Relaxed structures: P-3m1 Sb2Te(0001) on Im-3m W(111)

1 cell of Sb2Te(0001) on 1 of W(111), with [1-210] along [10-1]; the film is strained by +3.5% and +3.5% in the plane and −5.5% along its normal. The learned potential PET-MAD placed the film on the substrate, for up to three pairs of terminations. DFT then relaxed up to 6 Å on each side of the interface, with the rest of the substrate held and the rest of the film rigid, and the same atoms of each slab alone.

The interface (6 Sb, 3 Te and 13 W atoms), relaxed in r2SCAN+rVV10:
22
Lattice="4.4673 0 0 -2.2336 3.8688 0 0 0 40.32" pbc="T T F"
W -2.229 3.865 7.077
W 2.24 1.286 7.807
W 0.004 2.573 8.594
W -2.23 3.867 9.564
W 2.237 1.288 10.48
W 0.002 2.579 11.39
W 0 0 12.313
W 2.23 1.292 13.239
W 0.001 2.579 14.146
W 4.466 0 15.055
W 2.239 1.286 15.912
W 0.001 2.578 16.878
W 4.459 0.005 17.716
Sb 2.247 1.28 18.806
Sb -2.118 3.794 20.613
Sb 0.041 2.547 22.392
Sb 2.329 1.224 23.947
Te -2.14 3.802 26.301
Sb 0.093 2.513 27.911
Te 2.326 1.226 29.757
Sb -2.142 3.809 31.653
Te 0.092 2.519 33.255

The strained slab of P-3m1 Sb2Te(0001) alone (6 Sb and 3 Te atoms), relaxed in r2SCAN+rVV10:
9
Lattice="4.4673 0 0 -2.2336 3.8688 0 0 0 28" pbc="T T F"
Sb 2.195 1.3 6.714
Sb 4.433 0.008 8.192
Sb -0.01 2.569 10.451
Sb 2.232 1.276 11.917
Te 2.23 3.854 14.271
Sb -0.004 2.565 15.882
Te 2.229 1.279 17.727
Sb 2.228 3.861 19.623
Te -0.005 2.571 21.225

The interface (6 Sb, 3 Te and 13 W atoms), relaxed in r2SCAN+rVV10:
22
Lattice="4.4673 0 0 -2.2336 3.8688 0 0 0 40.32" pbc="T T F"
W -2.229 3.865 6.689
W 2.24 1.286 7.419
W 0.004 2.573 8.207
W -2.23 3.867 9.176
W 2.237 1.288 10.092
W 0.002 2.579 11.002
W 0 0 11.925
W 2.233 1.29 12.858
W -0.002 2.581 13.733
W 4.464 0.004 14.701
W 2.238 1.291 15.581
W -0.006 2.583 16.435
W -2.231 3.867 17.291
Te 0.041 2.697 19.122
Sb 2.267 1.365 21.021
Te 0.044 0.086 22.588
Sb 0.052 2.667 24.507
Te 2.287 1.378 26.119
Sb 0.054 0.087 28.473
Sb 0.054 2.662 29.915
Sb 2.283 1.389 32.178
Sb 0.054 0.096 33.626

The strained slab of P-3m1 Sb2Te(0001) alone (6 Sb and 3 Te atoms), relaxed in r2SCAN+rVV10:
9
Lattice="4.4673 0 0 -2.2336 3.8688 0 0 0 28" pbc="T T F"
Te -0.025 2.734 6.725
Sb 2.239 1.426 8.325
Te -0.028 0.155 10.227
Sb -0.01 2.721 12.114
Te 2.225 1.432 13.725
Sb -0.008 0.141 16.079
Sb -0.008 2.717 17.521
Sb 2.221 1.443 19.785
Sb -0.008 0.15 21.232
